Relaxed crystal structures

BaCdPF (P4/nmm), relaxed in HSE06:
{"group": "P4/nmm", "origin": 2, "cell": {"a": 4.35, "c": 9.549}, "sites": [["Ba", "2c", 0.25, 0.25, 0.3421], ["Cd", "2a", 0.75, 0.25, 0], ["P", "2c", 0.25, 0.25, 0.8319], ["F", "2b", 0.75, 0.25, 0.5]]}

SrZnPF (P4/nmm), relaxed in HSE06:
{"group": "P4/nmm", "origin": 2, "cell": {"a": 4.032, "c": 9.049}, "sites": [["Sr", "2c", 0.25, 0.25, 0.3421], ["Zn", "2a", 0.75, 0.25, 0], ["P", "2c", 0.25, 0.25, 0.8387], ["F", "2b", 0.75, 0.25, 0.5]]}

CaZnNF (P4/nmm), relaxed in HSE06:
{"group": "P4/nmm", "origin": 2, "cell": {"a": 3.59, "c": 7.986}, "sites": [["Ca", "2c", 0.25, 0.25, 0.3252], ["Zn", "2a", 0.75, 0.25, 0], ["N", "2c", 0.25, 0.25, 0.8562], ["F", "2b", 0.75, 0.25, 0.5]]}

CaZnNCl (P-3m1), relaxed in HSE06:
{"group": "P-3m1", "cell": {"a": 3.612, "c": 13.029}, "sites": [["Ca", "2c", 0, 0, 0.2233], ["Zn", "2d", "1/3", "2/3", 0.0599], ["N", "2d", "1/3", "2/3", 0.8945], ["Cl", "2d", "1/3", "2/3", 0.3486]]}

MgZnNF (Imma), relaxed in HSE06:
{"group": "Imma", "cell": {"a": 3.826, "b": 4.62, "c": 9.943}, "sites": [["Mg", "4e", 0, 0.25, 0.0953], ["Zn", "4e", 0, 0.25, 0.6634], ["N", "4e", 0, 0.25, 0.8849], ["F", "4e", 0, 0.25, 0.3439]]}

BaZnSbF (P4/nmm), relaxed in HSE06:
{"group": "P4/nmm", "origin": 2, "cell": {"a": 4.445, "c": 9.879}, "sites": [["Ba", "2c", 0.25, 0.25, 0.3516], ["Zn", "2a", 0.75, 0.25, 0], ["Sb", "2c", 0.25, 0.25, 0.8343], ["F", "2b", 0.75, 0.25, 0.5]]}

CaZnPF (P4/nmm), relaxed in HSE06:
{"group": "P4/nmm", "origin": 2, "cell": {"a": 3.917, "c": 8.678}, "sites": [["Ca", "2c", 0.25, 0.25, 0.3513], ["Zn", "2a", 0.75, 0.25, 0], ["P", "2c", 0.25, 0.25, 0.8267], ["F", "2b", 0.75, 0.25, 0.5]]}

CaZnPCl (P63mc), relaxed in HSE06:
{"group": "P6_3mc", "cell": {"a": 4.016, "c": 13.185}, "sites": [["Ca", "2b", "1/3", "2/3", 0.164], ["Zn", "2a", 0, 0, -0.0151], ["P", "2b", "1/3", "2/3", 0.5305], ["Cl", "2a", 0, 0, 0.2824]]}
